Relaxed surfaces of GaAl5O9 (C2/m)

Miller indices refer to the conventional cell with roughly a = 35.6 Å, b = 2.9 Å, c = 5.7 Å, beta = 104.1°. A slab's termination, or an adsorbate's site, needn't be the most stable one. Unless it was free, the lattice is the bulk crystal's, which may come from another functional.

A (100) slab (10 Al, 2 Ga and 18 O atoms), relaxed in r2SCAN:
30
Lattice="2.9241 0 0 0 5.6519 0 0 0 29.4727" pbc="T T F"
O 0 3.08 7.044
O 0 5.531 7.02
Al 1.462 4.311 7.276
Al 0 1.475 7.837
O 1.462 1.455 8.84
O 1.462 4.334 9.093
Al 0 4.297 10.053
Al 1.462 1.555 10.72
O 0 2.718 10.805
O 0 0.207 10.92
O 1.462 1.357 12.675
Al 0 0.042 12.849
O 1.462 4.516 12.78
Ga 1.462 2.927 13.674
O 0 0.149 14.704
O 0 2.886 14.769
Ga 1.462 0.107 15.799
Al 0 2.992 16.624
O 1.462 4.17 16.692
O 1.462 1.677 16.797
O 0 2.828 18.552
O 0 0.316 18.668
Al 1.462 1.479 18.753
Al 0 4.39 19.42
O 1.462 4.352 20.38
O 1.462 1.579 20.632
Al 0 1.56 21.636
Al 1.462 4.375 22.196
O 0 5.606 22.428
O 0 3.155 22.453

A (100) slab with F added as an adsorbate (20 Al, 1 F, 4 Ga and 36 O atoms, net moment 1 μB), relaxed in r2SCAN with the first 46 atoms held:
61
Lattice="-5.8482 0 0 -2.9241 -5.6519 0 0 0 29.4727" pbc="T T F"
O -5.848 -2.572 5.794
O -2.924 -2.572 5.794
O -5.848 -0.121 5.77
O -2.924 -0.121 5.77
Al -4.386 -1.341 6.026
Al -1.462 -1.341 6.026
Al -5.848 -4.177 6.587
Al -2.924 -4.177 6.587
O -7.31 -4.197 7.59
O -4.386 -4.197 7.59
O -4.386 -1.318 7.843
O -1.462 -1.318 7.843
Al -5.848 -1.355 8.803
Al -2.924 -1.355 8.803
Al -7.31 -4.097 9.47
Al -4.386 -4.097 9.47
O -5.848 -2.934 9.555
O -2.924 -2.934 9.555
O -5.848 -5.445 9.67
O -2.924 -5.445 9.67
O -7.31 -4.294 11.425
O -4.386 -4.294 11.425
O -4.386 -1.136 11.53
O -1.462 -1.136 11.53
Al -5.848 -5.61 11.599
Al -2.924 -5.61 11.599
Ga -4.386 -2.725 12.424
Ga -1.462 -2.725 12.424
O -5.848 -5.503 13.454
O -2.924 -5.503 13.454
O -5.848 -2.766 13.519
O -2.924 -2.766 13.519
Ga -7.31 -5.544 14.549
Ga -4.386 -5.544 14.549
Al -5.848 -2.66 15.374
Al -2.924 -2.66 15.374
O -4.386 -1.481 15.442
O -1.462 -1.481 15.442
O -7.31 -3.975 15.547
O -4.386 -3.975 15.547
O -5.848 -2.824 17.302
O -2.924 -2.824 17.302
O -5.848 -5.336 17.418
O -2.924 -5.336 17.418
Al -7.31 -4.173 17.503
Al -4.386 -4.173 17.503
Al -5.865 -1.265 18.201
Al -2.906 -1.264 18.201
O -4.386 -1.294 19.12
O -1.461 -1.295 19.207
O -7.311 -4.051 19.352
O -4.386 -4.071 19.353
Al -5.848 -4.082 20.347
Al -2.925 -4.074 20.348
Al -4.382 -1.268 20.939
O -5.807 -2.496 21.138
O -2.964 -2.498 21.148
O -5.807 -0.024 21.108
O -2.966 -0.023 21.115
Al -1.465 -1.265 21.221
F -1.438 -1.224 22.937

A (100) slab with F added as an adsorbate (20 Al, 1 F, 4 Ga and 36 O atoms, net moment 1 μB), relaxed in r2SCAN with the first 46 atoms held:
61
Lattice="-5.8482 0 0 -2.9241 -5.6519 0 0 0 29.4727" pbc="T T F"
O -5.848 -2.572 5.794
O -2.924 -2.572 5.794
O -5.848 -0.121 5.77
O -2.924 -0.121 5.77
Al -4.386 -1.341 6.026
Al -1.462 -1.341 6.026
Al -5.848 -4.177 6.587
Al -2.924 -4.177 6.587
O -7.31 -4.197 7.59
O -4.386 -4.197 7.59
O -4.386 -1.318 7.843
O -1.462 -1.318 7.843
Al -5.848 -1.355 8.803
Al -2.924 -1.355 8.803
Al -7.31 -4.097 9.47
Al -4.386 -4.097 9.47
O -5.848 -2.934 9.555
O -2.924 -2.934 9.555
O -5.848 -5.445 9.67
O -2.924 -5.445 9.67
O -7.31 -4.294 11.425
O -4.386 -4.294 11.425
O -4.386 -1.136 11.53
O -1.462 -1.136 11.53
Al -5.848 -5.61 11.599
Al -2.924 -5.61 11.599
Ga -4.386 -2.725 12.424
Ga -1.462 -2.725 12.424
O -5.848 -5.503 13.454
O -2.924 -5.503 13.454
O -5.848 -2.766 13.519
O -2.924 -2.766 13.519
Ga -7.31 -5.544 14.549
Ga -4.386 -5.544 14.549
Al -5.848 -2.66 15.374
Al -2.924 -2.66 15.374
O -4.386 -1.481 15.442
O -1.462 -1.481 15.442
O -7.31 -3.975 15.547
O -4.386 -3.975 15.547
O -5.848 -2.824 17.302
O -2.924 -2.824 17.302
O -5.848 -5.336 17.418
O -2.924 -5.336 17.418
Al -7.31 -4.173 17.503
Al -4.386 -4.173 17.503
Al -5.846 -1.265 18.155
Al -2.927 -1.265 18.156
O -4.387 -1.314 19.078
O -1.462 -1.329 19.077
O -4.386 -4.078 19.376
O -7.311 -4.067 19.504
Al -5.705 -4.09 20.62
Al -3.068 -4.091 20.621
Al -4.387 -1.304 20.891
Al -1.462 -1.253 20.894
O -5.925 -2.429 21.136
O -2.849 -2.428 21.136
O -5.77 -0.115 21.082
O -3.004 -0.114 21.08
F -4.387 -4.114 21.917

A (100) slab (20 Al, 4 Ga and 36 O atoms), relaxed in HSE06+D4 with the first 46 atoms held:
60
Lattice="-5.8482 0 0 -2.9241 -5.6519 0 0 0 29.4727" pbc="T T F"
O -5.848 -2.572 5.794
O -2.924 -2.572 5.794
O -5.848 -0.121 5.77
O -2.924 -0.121 5.77
Al -4.386 -1.341 6.026
Al -1.462 -1.341 6.026
Al -5.848 -4.177 6.587
Al -2.924 -4.177 6.587
O -7.31 -4.197 7.59
O -4.386 -4.197 7.59
O -4.386 -1.318 7.843
O -1.462 -1.318 7.843
Al -5.848 -1.355 8.803
Al -2.924 -1.355 8.803
Al -7.31 -4.097 9.47
Al -4.386 -4.097 9.47
O -5.848 -2.934 9.555
O -2.924 -2.934 9.555
O -5.848 -5.445 9.67
O -2.924 -5.445 9.67
O -7.31 -4.294 11.425
O -4.386 -4.294 11.425
O -4.386 -1.136 11.53
O -1.462 -1.136 11.53
Al -5.848 -5.61 11.599
Al -2.924 -5.61 11.599
Ga -4.386 -2.725 12.424
Ga -1.462 -2.725 12.424
O -5.848 -5.503 13.454
O -2.924 -5.503 13.454
O -5.848 -2.766 13.519
O -2.924 -2.766 13.519
Ga -7.31 -5.544 14.549
Ga -4.386 -5.544 14.549
Al -5.848 -2.66 15.374
Al -2.924 -2.66 15.374
O -4.386 -1.481 15.442
O -1.462 -1.481 15.442
O -7.31 -3.975 15.547
O -4.386 -3.975 15.547
O -5.848 -2.824 17.302
O -2.924 -2.824 17.302
O -5.848 -5.336 17.418
O -2.924 -5.336 17.418
Al -7.31 -4.173 17.503
Al -4.386 -4.173 17.503
Al -5.848 -1.262 18.158
Al -2.924 -1.262 18.158
O -4.386 -1.3 19.111
O -1.462 -1.3 19.111
O -7.31 -4.072 19.374
O -4.386 -4.072 19.374
Al -5.848 -4.091 20.37
Al -2.924 -4.091 20.37
Al -4.386 -1.276 20.921
Al -1.462 -1.276 20.921
O -5.848 -2.494 21.181
O -2.924 -2.494 21.181
O -5.848 -0.048 21.157
O -2.924 -0.048 21.157
